Relaxed structures from a DFT study of one Mn atom on free-standing pristine hexagonal bilayer SiO2

They can include metastable forms and reference structures, such as a clean host or a free molecule. Learned potentials proposed many of the starting structures, and made any amorphous part.

A slab (1 Mn, 56 O and 28 Si atoms, net moment 3 μB), relaxed in r2SCAN+rVV10:
85
Lattice="13.1546 4.5569 0 -10.5236 9.1137 0 0 0 18" pbc="T T F"
O 1.287 2.243 5.362
O -1.343 2.314 5.362
O 3.918 2.314 5.363
O -5.229 4.557 5.363
O 0.033 4.557 5.363
O 5.294 4.557 5.363
O 10.557 4.557 5.362
O -6.605 6.8 5.363
O -1.344 6.801 5.363
O 3.918 6.8 5.363
O 9.18 6.8 5.363
O -3.974 6.87 5.363
O 1.287 6.87 5.363
O 6.549 6.871 5.363
O -7.86 9.114 5.363
O -2.598 9.114 5.363
O 2.664 9.114 5.363
O -3.975 11.357 5.363
O -1.344 11.427 5.363
O 1.287 11.357 5.362
O 3.918 11.428 5.362
Si 2.623 1.519 5.898
Si -0.008 3.038 5.898
Si 5.254 3.038 5.899
Si -5.269 6.076 5.899
Si -0.008 6.076 5.899
Si 5.254 6.076 5.9
Si 10.516 6.076 5.898
Si -7.9 7.595 5.898
Si -2.639 7.595 5.9
Si 2.623 7.595 5.899
Si 7.885 7.595 5.899
Si -2.639 10.633 5.9
Si 2.623 10.633 5.898
Si -0.008 12.152 5.898
O 2.623 1.519 7.51
O -0.008 3.038 7.51
O 5.254 3.038 7.511
O -5.27 6.076 7.511
O -0.008 6.076 7.511
O 5.254 6.076 7.511
O 10.516 6.075 7.51
O -7.901 7.594 7.51
O -2.639 7.595 7.511
O 2.623 7.595 7.511
O 7.885 7.595 7.511
O -2.639 10.633 7.511
O 2.623 10.633 7.51
O -0.007 12.152 7.51
Si 2.624 1.52 9.121
Si -0.008 3.039 9.121
Si 5.254 3.038 9.123
Si -5.269 6.076 9.123
Si -0.008 6.076 9.123
Si 5.254 6.076 9.123
Si 10.515 6.076 9.121
Si -7.9 7.594 9.121
Si -2.639 7.595 9.123
Si 2.623 7.595 9.123
Si 7.885 7.595 9.123
Si -2.639 10.633 9.123
Si 2.623 10.632 9.121
Si -0.009 12.151 9.121
O -1.302 2.241 9.657
O 3.961 2.24 9.658
O 1.329 2.316 9.658
O 6.591 2.317 9.658
O -0.052 4.557 9.658
O 5.209 4.557 9.658
O 10.47 4.557 9.657
O -3.932 6.796 9.659
O 1.33 6.797 9.658
O 6.592 6.796 9.659
O -6.563 6.874 9.658
O -1.301 6.874 9.659
O 3.961 6.874 9.658
O 9.223 6.874 9.658
O -7.944 9.114 9.657
O -2.684 9.114 9.659
O 2.579 9.114 9.658
O 7.84 9.114 9.658
O -1.301 11.353 9.658
O 1.329 11.43 9.657
O 3.96 11.354 9.658
Mn 13.139 4.559 12.638

A slab (1 Mn, 56 O and 28 Si atoms, net moment 3 μB), relaxed in r2SCAN+rVV10:
85
Lattice="13.1546 4.5569 0 -10.5236 9.1137 0 0 0 18" pbc="T T F"
O -1.31 2.268 5.367
O 1.321 2.29 5.367
O 3.952 2.268 5.367
O 6.582 2.29 5.368
O -0.014 4.557 5.367
O 5.248 4.557 5.367
O 10.51 4.557 5.367
O -6.572 6.847 5.367
O -3.941 6.824 5.368
O -1.31 6.847 5.368
O 1.321 6.824 5.368
O 3.952 6.847 5.368
O 6.582 6.825 5.368
O 9.213 6.846 5.367
O -7.907 9.114 5.367
O -2.645 9.114 5.368
O 2.617 9.114 5.367
O 7.879 9.114 5.368
O -1.31 11.381 5.367
O 1.321 11.403 5.367
O 3.952 11.381 5.367
Si 2.63 1.519 5.903
Si -0.001 3.038 5.903
Si 5.261 3.038 5.904
Si -5.263 6.076 5.904
Si -0.001 6.076 5.904
Si 5.261 6.076 5.904
Si 10.522 6.076 5.903
Si -7.894 7.595 5.903
Si -2.632 7.595 5.904
Si 2.63 7.595 5.904
Si 7.892 7.595 5.904
Si -2.632 10.633 5.904
Si 2.63 10.633 5.903
Si -0.001 12.152 5.903
O 2.63 1.52 7.515
O -0.001 3.039 7.515
O 5.26 3.038 7.516
O -5.263 6.076 7.516
O -0.001 6.076 7.516
O 5.261 6.076 7.516
O 10.522 6.076 7.515
O -7.894 7.595 7.515
O -2.632 7.595 7.516
O 2.63 7.595 7.516
O 7.892 7.595 7.516
O -2.632 10.633 7.516
O 2.63 10.633 7.515
O -0.002 12.152 7.515
Si 2.631 1.52 9.126
Si -0.001 3.039 9.126
Si 5.261 3.038 9.127
Si -5.263 6.076 9.127
Si -0.001 6.076 9.127
Si 5.261 6.076 9.127
Si 10.522 6.076 9.126
Si -7.893 7.594 9.126
Si -2.632 7.595 9.127
Si 2.63 7.595 9.127
Si 7.891 7.595 9.127
Si -2.632 10.633 9.127
Si 2.63 10.632 9.126
Si -0.002 12.151 9.126
O -1.3 2.249 9.662
O 3.963 2.249 9.664
O 1.332 2.309 9.662
O 6.593 2.309 9.663
O -0.036 4.557 9.664
O 5.226 4.557 9.663
O 10.487 4.557 9.662
O -3.93 6.805 9.663
O 1.332 6.805 9.663
O 6.593 6.805 9.663
O -6.561 6.866 9.663
O -1.299 6.866 9.663
O 3.963 6.866 9.663
O 9.224 6.866 9.664
O -7.928 9.114 9.662
O -2.667 9.114 9.663
O 2.595 9.114 9.664
O 7.857 9.114 9.663
O -1.299 11.362 9.664
O 1.331 11.422 9.662
O 3.963 11.362 9.662
Mn 2.632 13.668 12.633

A slab (1 Mn, 56 O and 28 Si atoms, net moment 3 μB), relaxed in r2SCAN+rVV10:
85
Lattice="13.1546 4.5569 0 -10.5236 9.1137 0 0 0 18" pbc="T T F"
O -1.322 2.286 5.031
O 1.31 2.271 5.031
O 3.941 2.287 5.031
O -5.254 4.557 5.032
O 0.008 4.557 5.031
O 5.27 4.557 5.032
O 10.532 4.557 5.031
O -6.583 6.827 5.032
O -3.953 6.843 5.032
O -1.322 6.828 5.031
O 1.31 6.844 5.031
O 3.94 6.827 5.032
O 6.571 6.844 5.032
O 9.202 6.827 5.031
O -7.885 9.114 5.031
O -2.623 9.114 5.032
O 2.639 9.114 5.032
O -3.952 11.385 5.032
O -1.321 11.4 5.032
O 1.31 11.384 5.032
O 3.941 11.401 5.032
Si 2.63 1.519 5.567
Si -0.001 3.038 5.567
Si 5.261 3.038 5.568
Si -5.263 6.076 5.569
Si -0.002 6.077 5.567
Si 5.26 6.076 5.569
Si 10.522 6.076 5.567
Si -7.894 7.595 5.568
Si -2.633 7.595 5.568
Si 2.629 7.595 5.568
Si 7.892 7.595 5.568
Si -2.632 10.633 5.568
Si 2.63 10.633 5.569
Si -0.001 12.152 5.568
O 2.631 1.518 7.179
O -0.001 3.038 7.178
O 5.261 3.038 7.18
O -5.263 6.076 7.18
O -0.002 6.078 7.179
O 5.26 6.076 7.18
O 10.521 6.075 7.179
O -7.894 7.596 7.18
O -2.632 7.595 7.18
O 2.629 7.594 7.18
O 7.892 7.595 7.18
O -2.632 10.633 7.18
O 2.63 10.633 7.18
O -0.001 12.152 7.18
Si 2.631 1.519 8.79
Si -0.001 3.038 8.789
Si 5.261 3.038 8.792
Si -5.263 6.076 8.792
Si -0.002 6.078 8.79
Si 5.26 6.076 8.792
Si 10.521 6.075 8.79
Si -7.894 7.595 8.792
Si -2.633 7.595 8.792
Si 2.63 7.595 8.792
Si 7.891 7.595 8.792
Si -2.632 10.633 8.792
Si 2.63 10.633 8.792
Si -0.001 12.151 8.792
O -1.314 2.274 9.325
O 1.317 2.283 9.325
O 3.948 2.274 9.328
O 6.579 2.284 9.328
O -0.007 4.558 9.324
O 5.255 4.557 9.328
O 10.517 4.557 9.328
O -6.576 6.84 9.328
O -3.945 6.831 9.328
O -1.314 6.84 9.328
O 1.316 6.832 9.328
O 3.947 6.84 9.328
O 6.578 6.831 9.328
O 9.209 6.839 9.328
O -7.899 9.114 9.328
O -2.638 9.114 9.328
O 2.625 9.114 9.328
O 7.887 9.114 9.328
O -1.314 11.387 9.328
O 1.317 11.397 9.328
O 3.948 11.388 9.328
Mn 0.011 3.039 12.969

A slab (1 Mn, 56 O and 28 Si atoms, net moment 3 μB), relaxed in r2SCAN+rVV10:
85
Lattice="13.1546 4.5569 0 -10.5236 9.1137 0 0 0 18" pbc="T T F"
O -1.344 2.306 6.849
O 1.314 2.309 6.847
O 3.936 2.293 6.846
O -0.017 4.569 6.846
O 10.489 4.56 6.85
O -6.584 6.841 6.846
O 9.187 6.838 6.845
O -7.878 9.123 6.848
O 2.625 9.114 6.846
O -1.331 11.392 6.846
O 3.947 11.381 6.849
O 6.564 2.284 6.852
O 5.259 4.565 6.851
O -3.956 6.838 6.851
O -1.327 6.848 6.851
O 1.301 6.843 6.852
O 3.93 6.832 6.851
O 6.559 6.85 6.851
O -2.65 9.119 6.851
O 7.883 9.12 6.852
O 1.293 11.376 6.85
Si 2.622 1.532 7.381
Si 5.252 3.047 7.388
Si -0.015 3.051 7.381
Si -5.271 6.081 7.388
Si -0.014 6.085 7.388
Si 5.249 6.082 7.388
Si 10.504 6.083 7.382
Si -7.898 7.601 7.382
Si -2.644 7.601 7.388
Si 2.619 7.597 7.388
Si 7.877 7.602 7.388
Si -2.646 10.636 7.388
Si 2.622 10.631 7.383
Si -0.017 12.152 7.383
O 2.632 1.538 8.999
O 5.249 3.046 9
O -0.015 3.064 8.999
Mn 13.144 4.563 9
O -5.274 6.084 9
O -0.014 6.083 9
O 5.249 6.083 9
O 10.491 6.09 9
O -7.889 7.595 9
O -2.644 7.601 9
O 2.62 7.601 9
O 7.88 7.601 9
O -2.643 10.638 9
O 2.622 10.621 9
O -0.027 12.145 9
Si 2.623 1.533 10.617
Si 5.252 3.047 10.612
Si -0.016 3.052 10.617
Si -5.271 6.082 10.612
Si -0.014 6.086 10.611
Si 5.249 6.083 10.611
Si 10.503 6.083 10.618
Si -7.899 7.601 10.618
Si -2.644 7.602 10.611
Si 2.619 7.598 10.612
Si 7.877 7.603 10.612
Si -2.646 10.637 10.612
Si 2.621 10.633 10.618
Si -0.017 12.152 10.618
O -1.343 2.306 11.15
O 1.311 2.305 11.15
O 6.563 2.283 11.148
O 5.26 4.565 11.149
O -3.955 6.838 11.149
O -1.326 6.847 11.149
O 1.302 6.844 11.148
O 3.93 6.833 11.149
O 6.559 6.85 11.149
O -2.649 9.119 11.149
O 7.882 9.121 11.148
O 3.935 2.295 11.154
O -0.015 4.57 11.154
O 10.487 4.561 11.152
O -6.584 6.843 11.153
O 9.187 6.84 11.155
O -7.88 9.124 11.15
O 2.626 9.115 11.153
O -1.332 11.394 11.154
O 1.291 11.373 11.153
O 3.948 11.38 11.152

A slab (56 O and 28 Si atoms), relaxed in r2SCAN+rVV10:
84
Lattice="13.1546 4.5569 0 -10.5236 9.1137 0 0 0 18" pbc="T T F"
O 1.287 2.243 6.853
O -1.343 2.313 6.853
O 3.918 2.314 6.853
O -5.229 4.557 6.853
O 0.033 4.557 6.853
O 5.294 4.557 6.853
O 10.557 4.557 6.853
O -6.605 6.8 6.853
O -1.343 6.801 6.853
O 3.918 6.801 6.853
O 9.18 6.8 6.853
O -3.974 6.87 6.853
O 1.288 6.87 6.853
O 6.549 6.87 6.853
O -7.86 9.114 6.853
O -2.598 9.114 6.853
O 2.663 9.114 6.853
O -3.974 11.357 6.853
O -1.344 11.427 6.853
O 1.287 11.357 6.853
O 3.918 11.427 6.853
Si 2.623 1.519 7.389
Si -0.008 3.038 7.389
Si 5.254 3.038 7.389
Si -5.269 6.076 7.389
Si -0.008 6.076 7.389
Si 5.254 6.076 7.389
Si 10.516 6.076 7.389
Si -7.9 7.595 7.389
Si -2.639 7.595 7.389
Si 2.623 7.595 7.389
Si 7.885 7.595 7.389
Si -2.639 10.633 7.389
Si 2.623 10.633 7.389
Si -0.008 12.152 7.389
O 2.623 1.519 9
O -0.008 3.038 9
O 5.254 3.038 9
O -5.27 6.076 9
O -0.008 6.076 9
O 5.254 6.076 9
O 10.516 6.075 9
O -7.901 7.595 9
O -2.639 7.595 9
O 2.623 7.595 9
O 7.885 7.595 9
O -2.639 10.633 9
O 2.623 10.633 9
O -0.007 12.152 9
Si 2.623 1.519 10.611
Si -0.008 3.038 10.611
Si 5.254 3.038 10.612
Si -5.27 6.076 10.612
Si -0.008 6.076 10.612
Si 5.254 6.076 10.612
Si 10.515 6.076 10.611
Si -7.9 7.595 10.611
Si -2.639 7.595 10.612
Si 2.623 7.595 10.612
Si 7.885 7.595 10.612
Si -2.639 10.633 10.612
Si 2.623 10.633 10.611
Si -0.008 12.152 10.611
O -1.302 2.24 11.147
O 3.961 2.241 11.148
O 1.329 2.316 11.147
O 6.592 2.317 11.147
O -0.052 4.557 11.147
O 5.209 4.557 11.147
O 10.471 4.557 11.147
O -3.932 6.797 11.147
O 1.33 6.797 11.147
O 6.592 6.796 11.147
O -6.563 6.874 11.147
O -1.301 6.874 11.147
O 3.961 6.874 11.147
O 9.223 6.874 11.147
O -7.944 9.114 11.147
O -2.684 9.114 11.147
O 2.579 9.114 11.147
O 7.84 9.114 11.147
O -1.301 11.354 11.147
O 1.329 11.43 11.147
O 3.96 11.355 11.147
